Relaxed surfaces of Sb3VO7 (P-1)

Miller indices refer to the conventional cell with roughly a = 5.8 Å, b = 8.6 Å, c = 13.9 Å, alpha = 82.3°, beta = 86.1°, gamma = 90.0°. A slab's termination, or an adsorbate's site, needn't be the most stable one. Unless it was free, the lattice is the bulk crystal's, which may come from another functional.

A (010) slab (56 O, 24 Sb and 8 V atoms), relaxed in PBEsol with the first 58 atoms held:
88
Lattice="5.8001 0 0 -1.0284 13.7263 0 0 0 33.9876" pbc="T T F"
Sb 0.811 12.06 11.716
O 2.579 2.778 11.86
Sb 3.24 9.701 11.945
O 0.662 5.072 12.086
O 5.594 0.114 12.227
Sb 4.582 4.298 12.495
O 2.767 0.056 12.675
O 2.502 11.448 12.781
Sb 0.687 7.206 12.961
O -0.325 11.39 13.229
O 4.607 6.432 13.37
Sb 2.029 1.803 13.511
O 2.69 8.726 13.597
Sb 3.429 13.171 13.74
O 3.948 1.639 14.215
O -0.3 8.677 14.264
O 1.455 6.323 14.679
O -0.06 3.809 14.78
Sb 3.835 7.629 14.826
O 2.673 3.716 14.85
Sb 0.453 10.628 14.903
V 1.315 4.692 15.374
O 0.782 12.794 15.428
O 4.465 10.848 15.811
Sb 4.287 2.681 15.939
O -0.077 1.023 16.145
V 1.368 0.235 16.586
O 2.621 1.363 16.723
O 1.283 4.735 16.997
O 4.235 5.658 16.991
O 2.897 9.03 17.265
V 4.15 10.159 17.402
O -0.205 9.37 17.843
Sb 1.231 7.713 18.048
O 0.024 13.272 18.176
V 4.203 5.701 18.614
O 3.708 11.326 18.559
O 2.845 6.677 19.137
Sb 4.036 13.491 19.085
Sb 1.683 2.764 19.162
O -0.222 6.584 19.208
O 4.063 4.07 19.309
O 0.018 1.716 19.724
O 1.57 8.755 19.773
Sb 1.06 10.949 20.248
O 2.828 1.667 20.391
Sb 3.489 8.59 20.476
O 0.911 3.961 20.618
O 4.815 12.729 20.758
Sb 4.831 3.187 21.026
O 1.988 12.671 21.206
O 2.751 10.337 21.313
Sb 0.936 6.095 21.493
O -0.076 10.279 21.761
O 4.856 5.321 21.901
Sb 2.278 0.692 22.043
O 2.939 7.615 22.128
Sb 3.678 12.059 22.271
O 3.803 11.896 7.559
O 3.713 6.627 8.479
V 4.29 12.074 9.062
O -0.768 13.709 9.343
Sb 0.722 9.075 9.536
O -0.6 10.622 9.606
V 3.849 6.816 10.053
O 2.934 12.35 10.12
O -0.478 7.756 10.462
Sb 4.674 0.763 10.569
O 2.552 7.831 10.578
Sb 1.423 3.858 10.653
O 3.741 5.213 10.859
O 5.585 2.805 11.131
O 1.309 9.898 11.274
O 4.209 0.495 22.713
O -0.067 7.588 22.856
O 1.777 5.18 23.129
Sb 4.095 6.535 23.335
O 2.966 2.563 23.409
Sb 0.843 9.63 23.419
O 0.196 2.637 23.525
V 1.669 3.577 23.935
O 1.555 11.769 23.868
O -0.71 13.498 24.381
Sb 4.796 1.318 24.452
O -0.543 10.41 24.645
V 0.2 12.046 24.926
O 1.805 3.767 25.509
O 0.686 12.223 26.429

A (01-2) slab (84 O, 36 Sb and 12 V atoms), relaxed in PBEsol:
132
Lattice="5.8001 0 0 -1.5259 23.3557 0 0 0 30.959" pbc="T T F"
O 5.094 10.776 7.308
Sb 0.901 11.865 7.595
O 2.12 10.269 7.738
O 1.235 5.706 7.892
Sb 1.58 8.383 8.279
O 3.53 15.488 8.305
O 3.412 7.72 8.577
O 3.283 12.745 8.635
Sb 4.049 10.895 9.036
O 0 3.426 9.196
V 0.69 5.069 9.278
V 3.478 14.344 9.417
O 0.179 11.821 9.496
Sb 1.163 0.427 9.563
O 1.121 22.345 9.75
O 5.264 6.055 10.017
O 4.292 22.201 10.056
O 1.836 8.808 10.272
O 1.967 5.051 10.449
O -0.901 14.503 10.436
Sb 3.699 7.287 10.516
O 2.12 14.685 10.495
Sb 0.527 16.251 10.497
O 5.021 1.166 10.639
Sb 4.377 3.092 10.57
Sb -0.411 20.598 10.568
O 4.963 8.859 10.712
O 2.1 17.662 10.922
O 2.19 0.989 11.231
Sb 2.367 22.877 11.313
O 4.081 11.882 11.389
O 3.631 20.001 11.405
Sb 0.166 12.643 11.503
O -0.933 17.535 11.476
V 0.654 9.12 11.57
V 3.38 18.307 11.829
O 5.441 3.719 12.167
O 0.855 10.725 12.175
O 0.136 21.384 12.319
O 0.82 15.666 12.432
Sb 1.217 5.03 12.514
O 2.379 3.412 12.697
O 0.918 8.033 12.744
Sb 2.747 15.034 12.774
Sb 1.683 1.609 13.168
Sb 3.387 11.581 13.242
O 3.834 8.558 13.346
O 2.21 13.184 13.258
O 3.556 0.893 13.407
O 2.995 18.151 13.468
O 3.756 5.789 13.64
O -0.76 12.649 13.683
V -0.518 21.462 13.975
O 3.845 22.323 14.073
Sb 4.333 3.929 14.4
V 3.808 7.366 14.433
Sb 0.318 16.756 14.396
O 0.454 4.576 14.593
O 2.003 15.563 14.642
O -0.802 19.899 14.674
O -0.807 15.183 14.925
O 0.633 22.257 14.893
Sb 3.916 0.288 15.307
Sb 0.011 13.444 15.447
O 2.366 1.807 15.467
O 5.39 1.862 15.453
O 5.181 7.511 15.506
O 2.406 7.566 15.492
Sb 3.235 19.285 15.512
Sb 0.856 9.085 15.652
O 4.052 17.546 16.034
O 2.613 10.472 16.066
O 4.048 12.83 16.285
O 1.242 17.166 16.317
O 4.317 4.797 16.366
V 0.964 2.007 16.526
Sb 0.439 5.444 16.559
Sb 2.928 15.972 16.563
O -0.599 10.406 16.886
V 3.764 11.267 16.984
O 1.015 3.584 17.319
O 4.006 20.079 17.276
O 0.251 14.577 17.491
O 0.938 0.815 17.613
O 1.216 8.48 17.552
O 1.036 19.544 17.701
Sb -0.141 21.148 17.717
Sb 3.089 7.764 17.791
O 3.854 1.34 18.215
Sb 0.499 17.695 18.185
O 2.393 5.961 18.262
Sb 3.555 4.343 18.445
O 2.425 17.062 18.527
O 3.11 11.345 18.64
O 5.13 5.654 18.792
O 2.391 22.004 18.784
V -0.134 14.422 19.13
V 4.117 0.253 19.389
O 4.179 15.194 19.483
Sb 3.08 20.086 19.456
Sb 0.878 9.852 19.646
O -0.385 12.728 19.553
O -0.835 20.847 19.57
O 2.582 8.384 19.728
O 1.146 15.067 20.037
O 5.609 0.514 20.247
O -0.249 8.207 20.32
Sb 1.073 2.086 20.443
Sb 0.395 6.281 20.389
Sb 3.657 12.131 20.391
O 2.805 4.322 20.51
Sb 2.719 16.478 20.462
O 1.126 18.044 20.464
O 4.147 18.226 20.523
O 2.935 0.565 20.687
O 5.308 3.318 20.941
O 4.754 10.528 20.903
O 2.125 10.384 21.209
Sb 3.609 8.946 21.396
V -0.232 18.385 21.542
O 3.066 20.908 21.463
V 4.082 4.304 21.681
O 4.772 5.947 21.763
Sb -0.803 21.834 21.922
O -0.038 19.984 22.324
O 1.359 1.653 22.382
Sb 3.192 0.99 22.68
O -0.284 17.24 22.654
O 3.537 3.667 23.067
O 1.126 22.459 23.221
Sb 2.345 20.863 23.364
O 3.952 21.953 23.651

A (112) slab (84 O, 36 Sb and 12 V atoms), relaxed in PBEsol with the first 52 atoms held:
132
Lattice="10.2389 0 0 -3.0177 15.7489 0 0 0 28.8562" pbc="T T F"
O 4.812 0.141 12.232
Sb 4.253 2.496 12.298
O 7.673 3.021 12.257
Sb 5.51 9.389 12.346
Sb -2.227 12.131 12.294
O 2.09 8.865 12.387
O 4.952 11.745 12.413
Sb -1.267 15.504 12.35
O 2.52 12.815 13.134
O -2.711 14.229 13.12
O 7.291 9.792 13.152
O 0.29 1.044 13.369
Sb 3.236 6.113 13.384
O 3.345 3.94 13.477
O 5.186 6.566 13.538
Sb 0.378 3.21 13.658
V 3.884 12.173 13.736
Sb 6.026 15.443 13.768
V 7.343 2.89 13.924
O -1.116 11.875 14.032
O 3.816 1.551 14.065
O 7.943 6.452 14.14
O 6.655 1.381 14.257
O 6.265 4.104 14.435
O 0.353 5.33 14.421
Sb 1.662 9.541 14.439
O 0.062 14.544 14.378
Sb 1.939 15.642 14.417
O 3.539 10.639 14.479
O -0.037 8.054 14.599
O 8.914 2.982 14.716
O 2.802 7.883 14.791
O 4.717 13.308 14.824
V -0.724 6.544 14.932
Sb 7.814 9.74 15.088
V -0.284 13.01 15.12
Sb 6.241 6.224 15.198
O 1.433 2.868 15.319
O 3.273 5.495 15.379
Sb 3.382 3.321 15.473
O 6.328 8.39 15.487
O 6.311 10.954 15.737
O 1.081 12.368 15.722
O 6.549 15.391 15.704
O -1.351 13.438 16.444
Sb 1.108 0.045 16.51
O 4.529 0.57 16.469
Sb 4.867 9.679 16.506
O -1.055 6.413 16.599
Sb 2.366 6.938 16.558
O 1.807 9.294 16.625
Sb 5.828 13.052 16.562
O 5.246 4.382 7.897
Sb 7.227 4.887 7.945
O 6.663 14.833 8.304
Sb 4.913 1.997 8.359
O -0.845 5.139 8.47
O 3.236 0.927 8.657
O -1.353 13.33 8.853
Sb 3.803 5.303 9.133
O 7.229 3.394 9.316
O 6.732 6.245 9.342
Sb 6.42 8.641 9.318
O 8.353 8.833 9.358
O 3.697 3.252 9.465
V -2.674 14.302 9.507
Sb 1.912 2.051 9.592
O 1.73 4.94 9.666
O 5.897 1.001 9.904
V 0.031 5.147 9.901
O 0.948 9.12 9.884
Sb 0.089 12.508 9.976
O 1.327 14.399 9.987
O 3.736 8.418 10.217
Sb 4.674 12.245 10.412
O 0.887 0.027 10.459
Sb 8.349 2.295 10.473
O 6.613 13.265 10.533
O 5.994 10.267 10.585
O -0.468 3.636 10.742
O 2.923 10.998 10.725
O -0.376 6.502 10.785
V 2.467 9.338 10.772
V 2.511 15.238 10.77
O 4.597 5.342 11.02
Sb -0.718 8.863 10.954
O -0.96 10.992 11.004
O 3.864 14.207 11.005
O 6.408 7.851 11.236
Sb 6.492 5.826 11.345
O 2.468 2.05 11.532
O -0.799 13.436 11.565
O 4.151 7.384 17.324
O 4.4 11.748 17.291
Sb 0.127 3.608 17.511
O 0.211 1.584 17.62
O 2.021 4.093 17.836
Sb 7.337 0.571 17.902
O -0.263 10.976 17.851
O 4.561 14.191 17.852
V 4.152 0.096 18.084
O 6.994 2.933 18.072
O 7.087 5.799 18.114
V 1.089 9.945 18.086
O 0.678 14.185 18.132
O 7.226 11.918 18.323
O -2.393 14.917 18.271
Sb 8.508 7.139 18.383
O 5.732 9.407 18.397
Sb -1.073 12.938 18.445
O 2.882 1.016 18.639
O 2.273 10.784 18.869
Sb 3.512 12.675 18.88
O 5.67 0.314 18.972
V 6.588 4.287 18.956
O 0.722 8.433 18.952
O 4.888 4.495 19.19
Sb 4.706 7.383 19.264
V 6.274 10.881 19.349
O 2.921 6.182 19.391
O 8.504 0.602 19.498
Sb 0.198 0.794 19.538
O -0.113 3.189 19.514
O -0.611 6.041 19.54
Sb 2.816 4.131 19.723
O 4.954 11.853 20.003
O 3.383 8.508 20.199
O 7.463 4.296 20.386
Sb 1.706 7.437 20.497
O 7.177 10.35 20.552
Sb -0.608 4.547 20.911
O 1.372 5.052 20.96

A (11-3) slab (112 O, 48 Sb and 16 V atoms), relaxed in PBEsol with the first 104 atoms held:
176
Lattice="10.2389 0 0 1.7369 21.348 0 0 0 30.4095" pbc="T T F"
O 4.254 8.81 11.681
O 9.886 3.213 11.862
Sb 2.59 4.625 11.904
V 8.583 10.182 11.931
Sb 3.737 14.613 11.911
Sb 7.824 13.94 12.001
Sb 8.845 20.364 11.992
Sb 5.595 6.434 12.092
Sb 2.304 8.584 12.103
Sb 10.314 1.078 12.193
Sb 11.03 16.002 12.203
Sb 4.162 0.404 12.284
V 9.556 4.836 12.264
O 0.888 5.632 12.302
Sb 5.309 10.392 12.291
O 8.252 11.805 12.333
Sb 6.465 3.167 12.386
V 6.902 17.432 12.397
O 3.646 6.208 12.513
O 4.098 19.423 12.53
O 7.969 16.056 12.603
O 4.685 2.306 12.652
O 1.902 17.675 12.739
O 9.66 9.479 13.045
O 2.341 10.451 13.04
O 8.437 0.859 13.271
O 2.252 14.786 13.308
O 7.401 20.914 13.375
O 6.125 13.855 13.495
O 6.029 4.756 13.607
O 8.964 14.017 13.695
O 8.868 4.918 13.807
O 9.329 19.206 13.927
O 2.503 3.986 13.994
O 6.556 17.914 14.031
O 2.413 8.321 14.263
O 5.333 9.293 14.257
O 2.853 1.097 14.563
O 7.024 2.716 14.699
O 10.308 16.466 14.65
O 1.109 12.565 14.789
O 2.393 20.698 14.772
V 8.091 1.34 14.905
Sb 8.528 15.606 14.916
O 6.742 6.967 14.969
Sb 9.685 8.38 15.012
O 3.867 13.14 15
V 5.438 13.936 15.038
Sb 10.831 18.368 15.018
Sb 3.964 2.77 15.099
Sb 4.68 17.695 15.109
Sb 2.45 10.188 15.199
Sb 9.399 12.339 15.21
Sb 7.169 4.832 15.301
Sb 7.885 19.757 15.31
Sb 1.018 4.159 15.391
V 6.411 8.59 15.371
O 7.982 9.387 15.41
Sb 2.164 14.147 15.398
O 5.107 15.56 15.44
Sb 3.321 6.921 15.494
V 3.758 21.186 15.504
O 9.456 1.829 15.637
O 10.74 9.962 15.621
O 4.825 19.811 15.71
O 7.259 0.081 15.847
O 1.541 6.061 15.759
O 9.436 14.206 16.147
O 6.516 13.234 16.153
O 5.293 4.613 16.378
O 9.346 18.54 16.416
O 2.52 3.321 16.482
O 2.981 17.609 16.602
O 2.884 8.51 16.715
O 5.82 17.771 16.802
O 5.723 8.672 16.915
O 4.448 1.612 17.035
O 1.675 0.32 17.139
O 9.597 7.741 17.101
O 9.508 12.076 17.37
O 2.189 13.048 17.364
O 9.947 4.852 17.67
O 3.88 6.471 17.807
O 7.164 20.221 17.758
O 7.751 3.104 17.88
O 8.203 16.319 17.896
V 4.947 5.095 18.013
Sb 5.383 19.36 18.023
Sb 5.95 0.774 18.125
O 3.597 10.722 18.077
Sb 6.54 12.134 18.119
O 10.961 16.895 18.107
V 2.293 17.691 18.146
Sb 10.037 0.101 18.216
Sb 0.819 6.525 18.207
Sb 9.545 13.943 18.307
Sb 6.254 16.093 18.318
Sb 3.004 2.163 18.418
Sb 4.025 8.587 18.408
Sb 8.112 7.913 18.499
V 3.266 12.345 18.479
Sb 9.259 17.901 18.505
O 1.963 19.314 18.548
O 7.595 13.717 18.728
O 2.113 6.585 7.507
O 10.913 17.896 7.858
O 10.784 15.028 8.488
O 7.199 5 8.647
O 8.69 13.234 8.623
O 10.111 5.55 8.822
V 1.423 6.454 8.941
Sb 1.859 16.561 8.862
Sb 9.359 18.046 9.031
Sb 5.279 5.132 9.139
Sb 10.882 10.056 9.106
Sb 8.405 6.401 9.312
V 10.046 13.693 9.338
O 0.908 8.043 9.529
O 9.827 19.924 9.546
Sb 11.663 20.622 9.512
O 11.097 12.268 9.58
O 2.57 5.675 10.007
O 5.564 6.82 10.045
O 3.008 18.395 10.151
O 10.664 17.134 10.29
O 9.57 1.049 10.368
O 9.292 10.083 10.365
O 1.947 10.246 10.606
O 2.248 15.429 10.842
O 5.66 0.191 10.997
O 9.665 14.169 11.001
O 5.467 4.507 11.129
O 8.424 5.625 11.19
O 3.343 12.709 11.484
O 7.77 18.664 11.483
O 1.724 20.293 11.529
Sb 1.537 11.928 11.721
O 5.557 16.893 11.67
V 2.79 18.838 11.756
O 6.995 9.415 11.882
O 4.854 13.112 18.527
V 9.059 3.689 18.653
O 6.292 5.634 18.74
Sb 10.312 10.599 18.688
O 10.125 2.234 18.881
O 4.079 3.863 18.927
O 8.506 9.817 18.926
O 3.425 16.902 19.22
O 6.382 18.02 19.28
O 4.452 0.988 19.412
O 2.183 8.357 19.409
O 9.601 7.098 19.567
O 9.902 12.281 19.804
O 0.542 0.13 20.041
O 2.557 12.444 20.045
O 1.185 5.393 20.119
O 8.84 4.132 20.259
O 6.285 15.707 20.364
O 9.279 16.852 20.403
O 10.991 10.259 20.83
Sb 0.185 1.905 20.897
O 2.022 2.603 20.864
O 10.941 14.484 20.88
V 1.803 8.834 21.072
Sb 3.444 16.125 21.097
Sb 11.206 12.471 21.303
Sb 6.57 17.395 21.271
Sb 2.49 4.481 21.378
Sb 9.99 5.966 21.548
V 10.425 16.073 21.468
O 1.738 16.977 21.588
O 3.159 9.293 21.786
O 4.65 17.526 21.762
O 1.065 7.499 21.921
O 0.936 4.631 22.551
O 9.736 15.942 22.902
